Relaxed structures from a DFT study of an adlayer of atomic C on Si-terminated NiSi2(111)

They can include metastable forms and reference structures, such as a clean host or a free molecule. Learned potentials proposed many of the starting structures, and made any amorphous part.

A slab (C6Ni36Si72), relaxed in rev-vdW-DF2 with the first 54 atoms held:
114
Lattice="11.5344 0 0 -5.7672 9.9891 0 0 0 25" pbc="T T F"
Si 0 2.22 6
Si 3.845 2.22 6
Si 7.69 2.22 6
Si -1.922 5.55 6
Si 1.922 5.55 6
Si 5.767 5.55 6
Si -3.845 8.879 6
Si 0 8.879 6
Si 3.845 8.879 6
Ni 1.922 1.11 6.785
Ni 5.767 1.11 6.785
Ni 9.612 1.11 6.785
Ni 0 4.44 6.785
Ni 3.845 4.44 6.785
Ni 7.69 4.44 6.785
Ni -1.922 7.769 6.785
Ni 1.922 7.769 6.785
Ni 5.767 7.769 6.785
Si 0 0 7.57
Si 3.845 0 7.57
Si 7.69 0 7.57
Si -1.922 3.33 7.57
Si 1.922 3.33 7.57
Si 5.767 3.33 7.57
Si -3.845 6.659 7.57
Si 0 6.659 7.57
Si 3.845 6.659 7.57
Si 1.922 1.11 9.139
Si 5.767 1.11 9.139
Si 9.612 1.11 9.139
Si 0 4.44 9.139
Si 3.845 4.44 9.139
Si 7.69 4.44 9.139
Si -1.922 7.769 9.139
Si 1.922 7.769 9.139
Si 5.767 7.769 9.139
Ni 0 0 9.924
Ni 3.845 0 9.924
Ni 7.69 0 9.924
Ni -1.922 3.33 9.924
Ni 1.922 3.33 9.924
Ni 5.767 3.33 9.924
Ni -3.845 6.659 9.924
Ni 0 6.659 9.924
Ni 3.845 6.659 9.924
Si 0 2.22 10.709
Si 3.845 2.22 10.709
Si 7.69 2.22 10.709
Si -1.922 5.55 10.709
Si 1.922 5.55 10.709
Si 5.767 5.55 10.709
Si -3.845 8.879 10.709
Si 0 8.879 10.709
Si 3.845 8.879 10.709
Si 3.904 0.036 12.303
Si -1.835 3.257 12.28
Si 1.962 3.291 12.255
Si 5.77 3.293 12.294
Si -3.843 6.668 12.271
Si 0.088 6.688 12.313
Si 3.807 6.655 12.291
Si 1.922 9.984 12.318
Si 5.754 9.974 12.284
Ni -1.815 5.495 12.949
Ni 7.744 2.224 13.027
Ni 5.73 5.53 12.965
Ni -3.821 8.922 12.96
Ni 3.812 8.87 13.029
Ni 0.091 2.142 13.132
Ni 1.926 5.477 13.089
Ni 3.868 2.251 13.184
Ni 0.033 8.907 13.181
Si 7.704 4.514 13.671
Si -1.934 7.728 13.683
Si 5.743 7.813 13.758
Si 9.651 1.057 13.949
Si 0.03 4.326 13.92
Si 2.043 1.077 14.008
Si 5.81 1.164 14.007
Si 3.847 4.473 14.026
Si 1.994 7.723 14.025
Si 7.68 2.526 15.304
Si -1.767 5.299 15.309
Si 5.635 5.681 15.309
Si -3.729 8.998 15.325
Si 1.809 5.355 15.46
Si -0.135 8.455 15.512
Si 0.407 2.067 15.616
Si 3.89 2.347 15.679
Ni -2.218 7.434 15.849
Ni 7.687 4.764 15.883
Ni 6.013 7.807 15.937
Ni 9.776 1.838 16.139
Ni 5.923 1.656 16.333
Ni -0.039 4.191 16.322
Ni 1.682 7.385 16.299
Ni 3.81 4.795 16.445
Si 4.436 9.618 16.408
Ni 2.249 0.917 16.57
C -0.09 9.714 16.957
C 7.891 1.603 17.052
Si 5.856 3.861 17.127
Si 2.039 3.342 17.18
Si -0.489 6.451 17.208
C 3.111 8.552 17.167
Si 4.33 7.003 17.425
Si -1.907 9.25 17.43
Si 1.735 9.79 17.361
Si -5.117 9.429 17.637
Si 8.744 3.253 17.722
C 7.46 4.618 17.902
Si 7.712 6.49 17.867
C -2.123 7.369 17.867
C 6.161 7.557 17.957

A slab (C6Ni36Si72), relaxed in rev-vdW-DF2 with the first 54 atoms held:
114
Lattice="11.5344 0 0 -5.7672 9.9891 0 0 0 25" pbc="T T F"
Si 0 2.22 6
Si 3.845 2.22 6
Si 7.69 2.22 6
Si -1.922 5.55 6
Si 1.922 5.55 6
Si 5.767 5.55 6
Si -3.845 8.879 6
Si 0 8.879 6
Si 3.845 8.879 6
Ni 1.922 1.11 6.785
Ni 5.767 1.11 6.785
Ni 9.612 1.11 6.785
Ni 0 4.44 6.785
Ni 3.845 4.44 6.785
Ni 7.69 4.44 6.785
Ni -1.922 7.769 6.785
Ni 1.922 7.769 6.785
Ni 5.767 7.769 6.785
Si 0 0 7.57
Si 3.845 0 7.57
Si 7.69 0 7.57
Si -1.922 3.33 7.57
Si 1.922 3.33 7.57
Si 5.767 3.33 7.57
Si -3.845 6.659 7.57
Si 0 6.659 7.57
Si 3.845 6.659 7.57
Si 1.922 1.11 9.139
Si 5.767 1.11 9.139
Si 9.612 1.11 9.139
Si 0 4.44 9.139
Si 3.845 4.44 9.139
Si 7.69 4.44 9.139
Si -1.922 7.769 9.139
Si 1.922 7.769 9.139
Si 5.767 7.769 9.139
Ni 0 0 9.924
Ni 3.845 0 9.924
Ni 7.69 0 9.924
Ni -1.922 3.33 9.924
Ni 1.922 3.33 9.924
Ni 5.767 3.33 9.924
Ni -3.845 6.659 9.924
Ni 0 6.659 9.924
Ni 3.845 6.659 9.924
Si 0 2.22 10.709
Si 3.845 2.22 10.709
Si 7.69 2.22 10.709
Si -1.922 5.55 10.709
Si 1.922 5.55 10.709
Si 5.767 5.55 10.709
Si -3.845 8.879 10.709
Si 0 8.879 10.709
Si 3.845 8.879 10.709
Si 3.878 0.041 12.291
Si 7.687 0.007 12.315
Si -1.828 3.26 12.28
Si 1.964 3.296 12.258
Si 5.762 3.303 12.29
Si -3.852 6.673 12.272
Si 0.113 6.694 12.321
Si 3.81 6.66 12.304
Si 5.743 9.979 12.291
Ni -1.792 5.506 12.931
Ni 7.735 2.238 13.011
Ni 5.731 5.542 12.966
Ni -3.84 8.924 12.965
Ni 3.801 8.882 13.04
Ni 1.951 5.475 13.126
Ni 0.097 2.154 13.151
Ni 3.86 2.24 13.171
Ni 0.01 8.937 13.159
Si 7.715 4.51 13.629
Si -1.95 7.736 13.671
Si 5.717 7.813 13.804
Si 2.034 1.076 14.04
Si 9.653 1.079 13.956
Si 5.811 1.188 13.984
Si 0.071 4.33 13.965
Si 3.875 4.438 14.04
Si 1.973 7.736 14.026
Si -1.737 5.346 15.246
Si 7.716 2.485 15.306
Si 5.651 5.614 15.335
Si -3.785 8.962 15.319
Si 1.9 5.319 15.544
Si -0.196 8.525 15.467
Si 0.33 2.025 15.634
Si 3.911 2.253 15.687
Ni 7.724 4.765 15.826
Ni -2.236 7.432 15.843
Ni 6.017 7.736 15.987
Ni 9.694 1.723 16.231
Ni 5.979 1.564 16.321
Ni 1.58 7.392 16.275
Ni -0.088 4.187 16.422
Ni 3.914 4.591 16.483
Ni 2.198 0.874 16.572
Si 4.397 9.516 16.603
C 7.904 1.177 16.722
C -0.201 9.691 17.005
Si 2.031 3.265 17.198
Si 6.089 3.745 17.176
Si -0.483 6.477 17.201
C 3.145 8.3 17.234
Si 9.299 3.735 17.333
Si 1.659 9.505 17.259
Si -1.977 9.216 17.448
Si 4.398 6.823 17.486
Si -5.11 9.325 17.719
C 7.705 4.588 17.866
Si 7.776 6.453 17.893
C -2.106 7.356 17.875
C 6.202 7.446 18.005

A slab (C9Ni36Si72), relaxed in rev-vdW-DF2 with the first 54 atoms held:
117
Lattice="11.5344 0 0 -5.7672 9.9891 0 0 0 25" pbc="T T F"
Si 0 2.22 6
Si 3.845 2.22 6
Si 7.69 2.22 6
Si -1.922 5.55 6
Si 1.922 5.55 6
Si 5.767 5.55 6
Si -3.845 8.879 6
Si 0 8.879 6
Si 3.845 8.879 6
Ni 1.922 1.11 6.785
Ni 5.767 1.11 6.785
Ni 9.612 1.11 6.785
Ni 0 4.44 6.785
Ni 3.845 4.44 6.785
Ni 7.69 4.44 6.785
Ni -1.922 7.769 6.785
Ni 1.922 7.769 6.785
Ni 5.767 7.769 6.785
Si 0 0 7.57
Si 3.845 0 7.57
Si 7.69 0 7.57
Si -1.922 3.33 7.57
Si 1.922 3.33 7.57
Si 5.767 3.33 7.57
Si -3.845 6.659 7.57
Si 0 6.659 7.57
Si 3.845 6.659 7.57
Si 1.922 1.11 9.139
Si 5.767 1.11 9.139
Si 9.612 1.11 9.139
Si 0 4.44 9.139
Si 3.845 4.44 9.139
Si 7.69 4.44 9.139
Si -1.922 7.769 9.139
Si 1.922 7.769 9.139
Si 5.767 7.769 9.139
Ni 0 0 9.924
Ni 3.845 0 9.924
Ni 7.69 0 9.924
Ni -1.922 3.33 9.924
Ni 1.922 3.33 9.924
Ni 5.767 3.33 9.924
Ni -3.845 6.659 9.924
Ni 0 6.659 9.924
Ni 3.845 6.659 9.924
Si 0 2.22 10.709
Si 3.845 2.22 10.709
Si 7.69 2.22 10.709
Si -1.922 5.55 10.709
Si 1.922 5.55 10.709
Si 5.767 5.55 10.709
Si -3.845 8.879 10.709
Si 0 8.879 10.709
Si 3.845 8.879 10.709
Si 0.082 0.04 12.312
Si 3.812 0.039 12.253
Si -1.881 3.321 12.292
Si 5.785 3.313 12.282
Si 1.919 3.381 12.301
Si 3.881 6.637 12.299
Si -3.817 6.675 12.258
Si 0.032 6.652 12.262
Si 1.989 9.948 12.301
Ni -0.067 8.845 12.928
Ni 3.814 2.259 13.037
Ni 5.813 5.528 13.024
Ni 3.969 8.851 12.984
Ni 7.755 2.174 13.073
Ni -1.904 5.567 13.082
Ni -3.774 8.875 13.055
Ni 0.053 2.256 13.15
Ni 1.951 5.621 13.207
Si 5.744 1.081 13.637
Si 7.702 4.464 13.715
Si 9.72 1.095 13.838
Si 3.841 4.436 13.849
Si 0.015 4.506 13.78
Si 5.856 7.738 13.815
Si 1.934 7.862 13.848
Si 1.925 1.085 14.003
Si -1.914 7.733 13.96
Si -0.165 8.932 15.226
Si 3.886 2.11 15.394
Si 7.165 2.808 15.431
Si 3.977 9.014 15.365
Si -2.194 5.423 15.521
Si -3.733 8.831 15.458
Si 1.857 5.592 15.701
Ni 5.844 1.071 15.822
Ni 8.64 1.067 15.788
Si -0.045 2.894 15.839
Ni 6.978 5.159 15.79
Si 4.802 5.391 15.825
Ni 1.867 8.595 15.935
Ni 5.949 7.63 16.059
Ni 2.196 0.915 16.312
C -1.504 3.917 16.411
C 1.353 3.971 16.423
Ni -1.712 7.715 16.4
Ni -0.159 5.369 16.776
C 3.344 5.949 16.754
Ni 3.375 3.749 16.898
C 0.392 1.515 17.015
Si -3.721 6.853 17.049
Si 4.149 0.012 17.194
C 7.053 3.698 17.154
C 4.783 8.669 17.187
Si 0.347 7.409 17.302
Si 10.494 0.495 17.425
Si 8.743 3.01 17.351
Si 5.413 2.811 17.489
Si 3.304 7.623 17.498
Si 7.336 0.255 17.852
C 5.63 0.985 17.885
C 8.898 1.271 17.913
Si 1.534 2.693 17.966
C 1.718 8.405 18.02

A slab (C9Ni36Si72), relaxed in rev-vdW-DF2 with the first 54 atoms held:
117
Lattice="11.5344 0 0 -5.7672 9.9891 0 0 0 25" pbc="T T F"
Si 0 2.22 6
Si 3.845 2.22 6
Si 7.69 2.22 6
Si -1.922 5.55 6
Si 1.922 5.55 6
Si 5.767 5.55 6
Si -3.845 8.879 6
Si 0 8.879 6
Si 3.845 8.879 6
Ni 1.922 1.11 6.785
Ni 5.767 1.11 6.785
Ni 9.612 1.11 6.785
Ni 0 4.44 6.785
Ni 3.845 4.44 6.785
Ni 7.69 4.44 6.785
Ni -1.922 7.769 6.785
Ni 1.922 7.769 6.785
Ni 5.767 7.769 6.785
Si 0 0 7.57
Si 3.845 0 7.57
Si 7.69 0 7.57
Si -1.922 3.33 7.57
Si 1.922 3.33 7.57
Si 5.767 3.33 7.57
Si -3.845 6.659 7.57
Si 0 6.659 7.57
Si 3.845 6.659 7.57
Si 1.922 1.11 9.139
Si 5.767 1.11 9.139
Si 9.612 1.11 9.139
Si 0 4.44 9.139
Si 3.845 4.44 9.139
Si 7.69 4.44 9.139
Si -1.922 7.769 9.139
Si 1.922 7.769 9.139
Si 5.767 7.769 9.139
Ni 0 0 9.924
Ni 3.845 0 9.924
Ni 7.69 0 9.924
Ni -1.922 3.33 9.924
Ni 1.922 3.33 9.924
Ni 5.767 3.33 9.924
Ni -3.845 6.659 9.924
Ni 0 6.659 9.924
Ni 3.845 6.659 9.924
Si 0 2.22 10.709
Si 3.845 2.22 10.709
Si 7.69 2.22 10.709
Si -1.922 5.55 10.709
Si 1.922 5.55 10.709
Si 5.767 5.55 10.709
Si -3.845 8.879 10.709
Si 0 8.879 10.709
Si 3.845 8.879 10.709
Si 7.723 0.025 12.244
Si 5.728 3.242 12.288
Si 1.911 3.332 12.252
Si 7.751 6.537 12.284
Si 0.011 6.699 12.288
Si 3.943 6.675 12.259
Si -5.679 9.981 12.314
Si -1.953 9.95 12.286
Si -1.882 3.293 12.351
Ni 2.015 5.585 12.872
Ni 3.898 8.968 13.026
Ni 3.704 2.151 13.107
Ni 7.653 2.168 13.061
Ni 5.848 5.428 13.06
Ni -1.84 5.538 13.141
Ni -3.787 8.701 13.107
Ni 0.025 9.001 13.06
Ni 0.07 2.2 13.155
Si 3.853 4.396 13.737
Si 5.743 7.682 13.741
Si 1.924 7.808 13.674
Si 0.137 4.44 13.827
Si 9.608 1.152 13.934
Si 1.905 0.865 13.973
Si 5.662 1.238 13.951
Si 7.835 4.32 13.967
Si -1.754 7.773 13.972
Si 2.075 5.653 15.115
Si 3.8 8.639 15.313
Si 3.513 2.341 15.501
Si -3.985 8.429 15.468
Si -0.02 9.253 15.47
Si 7.583 1.773 15.608
Si 0.355 2.239 15.564
Si 6.094 4.935 15.577
Si -2.273 5.699 15.63
Ni -0.024 5.558 15.771
Ni 3.895 4.729 15.929
Ni 5.388 7.135 15.859
Ni 1.72 7.696 15.882
Ni 9.798 1.84 16.159
Ni 8.215 3.795 16.342
Ni 1.696 0.452 16.36
Ni 5.312 1.471 16.423
Ni -1.244 7.699 16.433
C 6.959 0.257 16.5
C 1.934 2.513 16.472
C -3.235 7.054 16.476
C 4.072 9.922 16.766
Si -1.99 9.823 16.926
Si -1.092 3.908 17.016
Si 5.71 9.188 17.246
C 6.745 4.567 17.386
Si 2.454 9.313 17.424
Si 2.021 4.057 17.464
Si 6.932 6.37 17.544
Si 5.179 3.537 17.601
C 0.384 4.881 17.736
Si 0.441 6.784 17.785
Si 3.829 6.545 17.911
C 5.476 7.438 17.941
C 2.212 7.531 17.936
C 3.691 4.681 18.006

A slab (C9Ni36Si72), relaxed in rev-vdW-DF2 with the first 54 atoms held:
117
Lattice="11.5344 0 0 -5.7672 9.9891 0 0 0 25" pbc="T T F"
Si 0 2.22 6
Si 3.845 2.22 6
Si 7.69 2.22 6
Si -1.922 5.55 6
Si 1.922 5.55 6
Si 5.767 5.55 6
Si -3.845 8.879 6
Si 0 8.879 6
Si 3.845 8.879 6
Ni 1.922 1.11 6.785
Ni 5.767 1.11 6.785
Ni 9.612 1.11 6.785
Ni 0 4.44 6.785
Ni 3.845 4.44 6.785
Ni 7.69 4.44 6.785
Ni -1.922 7.769 6.785
Ni 1.922 7.769 6.785
Ni 5.767 7.769 6.785
Si 0 0 7.57
Si 3.845 0 7.57
Si 7.69 0 7.57
Si -1.922 3.33 7.57
Si 1.922 3.33 7.57
Si 5.767 3.33 7.57
Si -3.845 6.659 7.57
Si 0 6.659 7.57
Si 3.845 6.659 7.57
Si 1.922 1.11 9.139
Si 5.767 1.11 9.139
Si 9.612 1.11 9.139
Si 0 4.44 9.139
Si 3.845 4.44 9.139
Si 7.69 4.44 9.139
Si -1.922 7.769 9.139
Si 1.922 7.769 9.139
Si 5.767 7.769 9.139
Ni 0 0 9.924
Ni 3.845 0 9.924
Ni 7.69 0 9.924
Ni -1.922 3.33 9.924
Ni 1.922 3.33 9.924
Ni 5.767 3.33 9.924
Ni -3.845 6.659 9.924
Ni 0 6.659 9.924
Ni 3.845 6.659 9.924
Si 0 2.22 10.709
Si 3.845 2.22 10.709
Si 7.69 2.22 10.709
Si -1.922 5.55 10.709
Si 1.922 5.55 10.709
Si 5.767 5.55 10.709
Si -3.845 8.879 10.709
Si 0 8.879 10.709
Si 3.845 8.879 10.709
Si 3.919 6.686 12.248
Si 0.003 0.032 12.288
Si 7.673 0.036 12.287
Si 1.95 3.277 12.273
Si 5.782 3.328 12.257
Si 9.573 3.344 12.323
Si -3.795 6.699 12.344
Si 0.002 6.67 12.262
Si -1.948 9.962 12.293
Ni 1.998 5.568 12.879
Ni -0.021 8.866 13.008
Ni -0.008 2.216 13.09
Ni 3.912 2.163 13.066
Ni 7.607 2.238 13.098
Ni 5.851 5.534 13.066
Ni -1.883 5.566 13.053
Ni 3.851 8.933 13.059
Ni -3.863 8.953 13.236
Si 3.867 4.392 13.711
Si 0.1 4.47 13.719
Si 1.931 7.763 13.686
Si 5.726 7.759 13.768
Si 5.772 0.979 14.034
Si 1.959 1.236 13.993
Si 9.529 1.28 13.951
Si 7.753 4.448 13.995
Si -1.923 7.769 13.993
Si 2.101 5.64 15.143
Si 0.095 8.695 15.35
Si -1.559 5.524 15.425
Si 5.416 5.701 15.359
Si 3.967 1.934 15.515
Si -4.512 9.145 15.522
Si -0.229 2.081 15.603
Si 3.284 9.612 15.594
Si 7.008 2.408 15.761
Ni 4.82 7.859 15.815
Ni 3.619 4.21 15.921
Ni 0.519 4.268 15.874
Ni 2.092 7.725 15.893
Ni 8.211 4.409 16.271
Ni -1.578 7.573 16.334
C 0.376 0.524 16.434
Ni 9.107 2.061 16.404
Ni 1.982 1.833 16.471
Ni 5.466 0.507 16.593
C 5.344 2.715 16.565
C -3.422 8.304 16.839
C 6.605 5.401 16.895
Si -2.463 9.887 17.238
Si -1.281 3.822 17.323
Si 6.671 7.204 17.321
C 8.979 0.375 17.382
Si 0.261 6.598 17.516
Si 4.882 9.658 17.513
Si 5.265 4.28 17.557
Si 1.557 9.483 17.597
Si 2.014 3.843 17.787
Si 3.471 6.854 17.836
C 0.326 4.739 17.861
C 3.569 4.963 17.924
C 5.058 7.871 17.944
C 1.785 7.63 17.955

A slab (C9Ni36Si72), relaxed in rev-vdW-DF2 with the first 54 atoms held:
117
Lattice="11.5344 0 0 -5.7672 9.9891 0 0 0 25" pbc="T T F"
Si 0 2.22 6
Si 3.845 2.22 6
Si 7.69 2.22 6
Si -1.922 5.55 6
Si 1.922 5.55 6
Si 5.767 5.55 6
Si -3.845 8.879 6
Si 0 8.879 6
Si 3.845 8.879 6
Ni 1.922 1.11 6.785
Ni 5.767 1.11 6.785
Ni 9.612 1.11 6.785
Ni 0 4.44 6.785
Ni 3.845 4.44 6.785
Ni 7.69 4.44 6.785
Ni -1.922 7.769 6.785
Ni 1.922 7.769 6.785
Ni 5.767 7.769 6.785
Si 0 0 7.57
Si 3.845 0 7.57
Si 7.69 0 7.57
Si -1.922 3.33 7.57
Si 1.922 3.33 7.57
Si 5.767 3.33 7.57
Si -3.845 6.659 7.57
Si 0 6.659 7.57
Si 3.845 6.659 7.57
Si 1.922 1.11 9.139
Si 5.767 1.11 9.139
Si 9.612 1.11 9.139
Si 0 4.44 9.139
Si 3.845 4.44 9.139
Si 7.69 4.44 9.139
Si -1.922 7.769 9.139
Si 1.922 7.769 9.139
Si 5.767 7.769 9.139
Ni 0 0 9.924
Ni 3.845 0 9.924
Ni 7.69 0 9.924
Ni -1.922 3.33 9.924
Ni 1.922 3.33 9.924
Ni 5.767 3.33 9.924
Ni -3.845 6.659 9.924
Ni 0 6.659 9.924
Ni 3.845 6.659 9.924
Si 0 2.22 10.709
Si 3.845 2.22 10.709
Si 7.69 2.22 10.709
Si -1.922 5.55 10.709
Si 1.922 5.55 10.709
Si 5.767 5.55 10.709
Si -3.845 8.879 10.709
Si 0 8.879 10.709
Si 3.845 8.879 10.709
Si -0.018 6.63 12.238
Si 3.841 0.005 12.336
Si 7.591 0.041 12.287
Si 2.003 3.237 12.275
Si 9.595 3.236 12.317
Si 5.829 3.357 12.28
Si -3.762 6.695 12.339
Si 3.905 6.694 12.267
Si -5.727 9.966 12.303
Ni 1.966 5.527 12.854
Ni -1.878 5.47 13.01
Ni 5.872 5.574 13.028
Ni -0.042 8.794 13.032
Ni 3.774 9.012 13.018
Ni 0.069 2.139 13.078
Ni 3.972 2.233 13.12
Ni 7.607 2.201 13.201
Ni -3.805 8.916 13.266
Si 0.097 4.38 13.659
Si 1.902 7.72 13.714
Si 3.913 4.493 13.751
Si 5.718 7.8 13.764
Si 2.075 1.191 14.029
Si 9.585 1.221 13.995
Si 7.802 4.416 14.025
Si -1.929 7.645 14.027
Si 5.731 0.925 14.068
Si 1.974 5.459 15.079
Si -1.522 5.343 15.341
Si 3.551 9.004 15.341
Si 0.021 8.581 15.411
Si 3.952 2.583 15.535
Si -0.162 1.893 15.606
Si 6.203 5.554 15.587
Si -4.369 9.003 15.605
Si 7.122 2.333 15.732
Ni 0.459 4.059 15.819
Ni 3.97 5.075 15.909
Ni 1.996 7.476 15.915
Ni 5.212 7.566 15.903
Ni 2.117 1.676 16.405
Ni 9.206 2.02 16.366
Ni 8.277 4.427 16.376
Ni -1.58 7.311 16.376
C 0.52 0.41 16.476
Ni 5.587 0.512 16.512
C 5.494 2.585 16.584
C 9.055 0.158 16.92
C -3.297 8.187 16.984
Si -2.298 9.763 17.156
Si -1.214 3.71 17.428
Si 1.642 9.359 17.415
Si 4.952 9.494 17.372
C 6.848 5.223 17.461
Si 0.324 6.484 17.538
Si 2.125 3.734 17.615
Si 5.347 4.157 17.585
Si 6.819 7.074 17.595
C 0.437 4.603 17.798
C 3.647 4.848 17.944
Si 3.553 6.72 17.921
C 1.862 7.531 17.943
C 5.131 7.771 18.016

A slab (C10Ni36Si72), relaxed in rev-vdW-DF2 with the first 54 atoms held:
118
Lattice="11.5344 0 0 -5.7672 9.9891 0 0 0 25" pbc="T T F"
Si 0 2.22 6
Si 3.845 2.22 6
Si 7.69 2.22 6
Si -1.922 5.55 6
Si 1.922 5.55 6
Si 5.767 5.55 6
Si -3.845 8.879 6
Si 0 8.879 6
Si 3.845 8.879 6
Ni 1.922 1.11 6.785
Ni 5.767 1.11 6.785
Ni 9.612 1.11 6.785
Ni 0 4.44 6.785
Ni 3.845 4.44 6.785
Ni 7.69 4.44 6.785
Ni -1.922 7.769 6.785
Ni 1.922 7.769 6.785
Ni 5.767 7.769 6.785
Si 0 0 7.57
Si 3.845 0 7.57
Si 7.69 0 7.57
Si -1.922 3.33 7.57
Si 1.922 3.33 7.57
Si 5.767 3.33 7.57
Si -3.845 6.659 7.57
Si 0 6.659 7.57
Si 3.845 6.659 7.57
Si 1.922 1.11 9.139
Si 5.767 1.11 9.139
Si 9.612 1.11 9.139
Si 0 4.44 9.139
Si 3.845 4.44 9.139
Si 7.69 4.44 9.139
Si -1.922 7.769 9.139
Si 1.922 7.769 9.139
Si 5.767 7.769 9.139
Ni 0 0 9.924
Ni 3.845 0 9.924
Ni 7.69 0 9.924
Ni -1.922 3.33 9.924
Ni 1.922 3.33 9.924
Ni 5.767 3.33 9.924
Ni -3.845 6.659 9.924
Ni 0 6.659 9.924
Ni 3.845 6.659 9.924
Si 0 2.22 10.709
Si 3.845 2.22 10.709
Si 7.69 2.22 10.709
Si -1.922 5.55 10.709
Si 1.922 5.55 10.709
Si 5.767 5.55 10.709
Si -3.845 8.879 10.709
Si 0 8.879 10.709
Si 3.845 8.879 10.709
Si -1.928 9.965 12.242
Si 0.082 0.037 12.343
Si 7.791 0.028 12.312
Si -1.863 3.284 12.289
Si 1.95 3.322 12.324
Si 5.703 3.37 12.281
Si 0.092 6.603 12.257
Si 7.665 6.598 12.294
Si 3.894 6.68 12.297
Ni 0.035 8.858 12.868
Ni 7.647 2.358 13.015
Ni -1.893 5.492 12.999
Ni -3.789 8.82 13.009
Ni 3.96 8.891 13.041
Ni 3.828 2.14 13.058
Ni 0.071 2.242 13.243
Ni 2.034 5.556 13.165
Ni 5.708 5.55 13.188
Si 5.788 1.047 13.724
Si -1.827 7.696 13.687
Si 0.045 4.522 13.819
Si 1.995 7.826 13.845
Si 9.627 1.157 13.892
Si 3.882 4.27 14.01
Si 7.67 4.566 13.963
Si 5.893 7.765 14.031
Si 1.922 0.995 14.06
Si 0.023 8.717 15.098
Si 7.47 2.364 15.31
Si -3.431 8.652 15.327
Si 3.951 1.838 15.422
Si -1.945 5.156 15.477
Si 2.117 5.462 15.572
Si 4.273 8.926 15.571
Si 5.261 5.719 15.777
Ni 5.97 0.779 15.927
Si 0.175 2.697 15.857
Ni -1.512 7.324 15.877
Ni 8.97 0.873 15.989
Ni 2.013 8.603 15.981
C 1.596 3.834 16.331
Ni 7.433 5.461 16.277
Ni 2.317 0.612 16.393
C -1.28 3.712 16.422
Ni 6.348 7.816 16.396
Ni 3.711 3.797 16.504
Ni 0.116 5.282 16.543
C 3.594 5.983 16.552
C 7.26 3.579 16.841
C 0.592 1.408 17.148
Si 5.615 2.766 17.312
Si 8.912 2.86 17.321
Si -3.162 7.2 17.548
C 4.897 8.549 17.464
Si 10.67 0.401 17.643
Si 3.382 7.517 17.554
Si -1.545 9.944 17.558
Si 0.185 7.245 17.66
Si 1.921 2.593 17.828
C -1.5 8.084 17.849
Si 7.447 0.152 17.967
C 5.766 0.982 17.956
C 1.734 8.262 18.004
C 9.028 1.175 18.074

A slab (C10Ni36Si72), relaxed in rev-vdW-DF2 with the first 54 atoms held:
118
Lattice="11.5344 0 0 -5.7672 9.9891 0 0 0 25" pbc="T T F"
Si 0 2.22 6
Si 3.845 2.22 6
Si 7.69 2.22 6
Si -1.922 5.55 6
Si 1.922 5.55 6
Si 5.767 5.55 6
Si -3.845 8.879 6
Si 0 8.879 6
Si 3.845 8.879 6
Ni 1.922 1.11 6.785
Ni 5.767 1.11 6.785
Ni 9.612 1.11 6.785
Ni 0 4.44 6.785
Ni 3.845 4.44 6.785
Ni 7.69 4.44 6.785
Ni -1.922 7.769 6.785
Ni 1.922 7.769 6.785
Ni 5.767 7.769 6.785
Si 0 0 7.57
Si 3.845 0 7.57
Si 7.69 0 7.57
Si -1.922 3.33 7.57
Si 1.922 3.33 7.57
Si 5.767 3.33 7.57
Si -3.845 6.659 7.57
Si 0 6.659 7.57
Si 3.845 6.659 7.57
Si 1.922 1.11 9.139
Si 5.767 1.11 9.139
Si 9.612 1.11 9.139
Si 0 4.44 9.139
Si 3.845 4.44 9.139
Si 7.69 4.44 9.139
Si -1.922 7.769 9.139
Si 1.922 7.769 9.139
Si 5.767 7.769 9.139
Ni 0 0 9.924
Ni 3.845 0 9.924
Ni 7.69 0 9.924
Ni -1.922 3.33 9.924
Ni 1.922 3.33 9.924
Ni 5.767 3.33 9.924
Ni -3.845 6.659 9.924
Ni 0 6.659 9.924
Ni 3.845 6.659 9.924
Si 0 2.22 10.709
Si 3.845 2.22 10.709
Si 7.69 2.22 10.709
Si -1.922 5.55 10.709
Si 1.922 5.55 10.709
Si 5.767 5.55 10.709
Si -3.845 8.879 10.709
Si 0 8.879 10.709
Si 3.845 8.879 10.709
Si 0.096 0.014 12.329
Si 7.748 0.053 12.285
Si -1.87 3.313 12.296
Si 1.927 3.299 12.318
Si 5.729 3.343 12.254
Si -3.787 6.604 12.285
Si 0.109 6.602 12.271
Si 3.877 6.647 12.28
Si -1.923 9.943 12.288
Ni 3.906 8.93 12.893
Ni 7.672 2.366 13.031
Ni 5.787 5.534 12.999
Ni 0.047 8.826 12.95
Ni 3.835 2.188 13.056
Ni -1.842 5.52 13.062
Ni 0.031 2.197 13.228
Ni 2.049 5.52 13.227
Ni -3.757 8.801 13.155
Si 5.785 1.07 13.674
Si 5.76 7.75 13.727
Si 0.065 4.489 13.802
Si 2.029 7.794 13.789
Si 9.577 1.116 13.903
Si 3.938 4.34 13.932
Si -1.801 7.646 13.93
Si 1.943 1.02 13.995
Si 7.676 4.588 14
Si 4.048 8.853 15.201
Si 7.413 2.303 15.327
Si -0.001 8.575 15.287
Si 3.876 1.844 15.413
Si -1.973 5.182 15.545
Si -3.632 7.994 15.521
Si 0.136 2.633 15.745
Ni 5.868 0.754 15.846
Si 2.104 5.429 15.751
Si 5.111 5.242 15.865
Ni 5.742 7.538 15.934
Ni 8.851 0.694 16.009
Ni 2.072 8.154 15.978
Ni 2.254 0.418 16.216
Ni 7.3 5.491 16.299
C -1.313 3.633 16.37
C 1.543 3.752 16.36
Ni -1.534 7.271 16.477
Ni 3.625 3.588 16.849
Ni 0.047 5.1 16.77
C 3.616 5.76 16.832
C 0.545 1.255 16.944
C 7.228 3.5 16.883
C -3.095 8.737 17.209
Si -1.385 9.571 17.209
Si 8.908 2.743 17.282
Si 5.6 2.569 17.386
Si 0.551 7.109 17.444
Si 10.677 0.195 17.479
Si 3.646 7.424 17.645
Si 1.804 2.41 17.767
C 5.248 8.361 17.815
C 5.762 0.729 17.929
Si 7.51 0.015 17.976
C 9.076 1.047 18.041
Si 6.985 7.546 17.957
C 1.967 8.155 18.046
